Relaxed point defects in Sc4PdGe3O14 (R-3m)

Each is one defect in a periodic cell, named by the atoms that it adds and removes. Nearby atoms may have rearranged, and its site needn't be the most stable one. Unless it was free, the lattice is the bulk crystal's, which may come from another functional.

One O vacancy (Ge18O83Pd6Sc24), relaxed in r2SCAN:
131
Lattice="3.4242 -1.9769 11.101 -3.4242 13.8386 -27.7526 -13.6967 7.9078 -11.101" pbc="T T T"
O -15.61 18.663 -32.406
O -13.704 18.145 -30.936
Ge -15.421 18.754 -30.537
Ge -12.008 18.777 -30.543
O -11.692 16.983 -30.15
O -12.219 18.896 -28.679
Sc -15.438 16.798 -27.823
Sc -12.007 16.771 -27.711
O -10.323 17.754 -27.029
O -13.695 18.026 -26.856
O -8.757 14.691 -26.825
O -4.969 14.693 -26.842
O -6.855 14.192 -25.353
O -12.293 16.634 -25.386
O -8.28 16.629 -25.314
Ge -11.993 14.85 -24.993
Ge -8.562 14.817 -24.956
Sc -10.195 17.712 -24.992
Ge -13.68 17.817 -24.986
O -4.823 13.034 -24.604
O -10.282 15.473 -24.599
O -3.4 11.674 -23.113
O -8.355 14.949 -23.094
O -12.201 14.973 -23.128
Sc -8.616 12.826 -22.27
Sc -12.011 13.026 -22.287
Sc -10.255 15.852 -22.161
Sc -5.166 12.855 -22.113
O -10.264 13.902 -21.479
O -13.727 14.084 -21.323
O -6.829 14.076 -21.274
O -12.274 12.577 -20.015
O -1.404 12.64 -19.793
O -8.268 12.694 -19.764
O -5.446 12.679 -19.802
Ge -13.675 13.822 -19.466
Ge -5.138 10.863 -19.414
Sc -10.164 13.812 -19.441
Ge -6.84 13.845 -19.406
O -10.285 11.517 -19.071
O -3.427 11.499 -19.053
O -12.265 14.95 -19.068
O -1.537 10.946 -17.562
O -8.374 10.987 -17.558
O -12.198 10.996 -17.549
O -5.337 10.956 -17.54
O -6.851 13.6 -17.543
O -10.279 13.826 -17.381
Pd -0.039 11.868 -16.662
Pd -6.851 11.847 -16.639
Sc -10.28 11.885 -16.568
Sc -3.444 11.885 -16.563
Sc -5.188 8.908 -16.523
O -10.272 9.884 -15.921
O -3.431 9.871 -15.906
O -12.167 12.734 -15.76
O -8.375 12.738 -15.752
O -6.863 10.095 -15.702
O -10.283 12.228 -14.286
O -5.485 8.714 -14.182
O -1.377 8.735 -14.243
O -8.294 8.742 -14.13
Ge -1.716 6.929 -13.887
Sc -10.174 9.828 -13.867
Sc -3.292 9.8 -13.853
Ge -6.876 9.884 -13.805
O -3.404 7.615 -13.67
O -12.315 11.064 -13.458
O -8.291 11.078 -13.51
O -5.495 11.057 -13.401
O -5.084 6.889 -11.978
O -1.553 7.057 -12.019
O -7.012 9.76 -11.884
O -10.227 9.858 -11.797
O -3.43 9.878 -11.805
Sc -10.438 7.843 -11.186
Pd -0.025 7.939 -11.111
Sc -3.518 7.898 -11.004
Pd -7.029 8.012 -10.942
O -3.359 5.893 -10.304
O -6.879 6.169 -10.184
O -12.212 8.8 -10.222
O -5.358 8.804 -10.184
O -1.513 8.819 -10.19
O -10.181 8.295 -8.914
O -1.37 4.745 -8.67
O -3.427 8.264 -8.719
Ge -11.959 8.886 -8.365
Sc -3.255 5.833 -8.298
Ge -6.852 5.929 -8.341
Ge -8.561 8.896 -8.251
Ge -5.136 8.9 -8.341
O -12.231 7.101 -7.967
O -8.268 7.102 -7.97
O -1.397 7.076 -7.983
O -5.48 7.118 -7.901
O -6.853 5.712 -6.457
O 0.036 5.693 -6.485
O -10.265 5.943 -6.28
O -3.431 5.935 -6.253
Sc -5.178 6.944 -5.704
Sc -11.993 6.948 -5.621
Pd -6.836 3.963 -5.538
Pd -0.017 3.964 -5.548
Sc -8.584 6.914 -5.467
Sc -3.46 3.993 -5.422
O -8.37 4.838 -4.651
O -10.263 8.124 -4.659
O -5.325 4.85 -4.601
O -1.553 4.851 -4.648
O -8.883 6.745 -3.185
O -3.441 4.347 -3.081
Ge -0.011 1.975 -2.786
Ge -1.692 4.931 -2.71
Ge -5.149 4.966 -2.704
O -1.448 3.094 -2.569
O -6.892 5.595 -2.409
O -5.475 3.184 -2.3
O -0.04 1.771 -0.918
O -5.11 5.146 -0.783
O -3.421 1.985 -0.704
Sc -5.144 3.026 -0.068
Sc 1.677 2.986 -0.114
Sc -1.751 3.052 0.097
O -2.022 2.789 2.382
Ge -1.705 0.995 2.788
O 0.022 1.625 3.118
O 1.936 1.076 4.616
O -1.884 1.121 4.662
O 0.009 0.013 6.296
Sc 0.139 -0.073 8.349
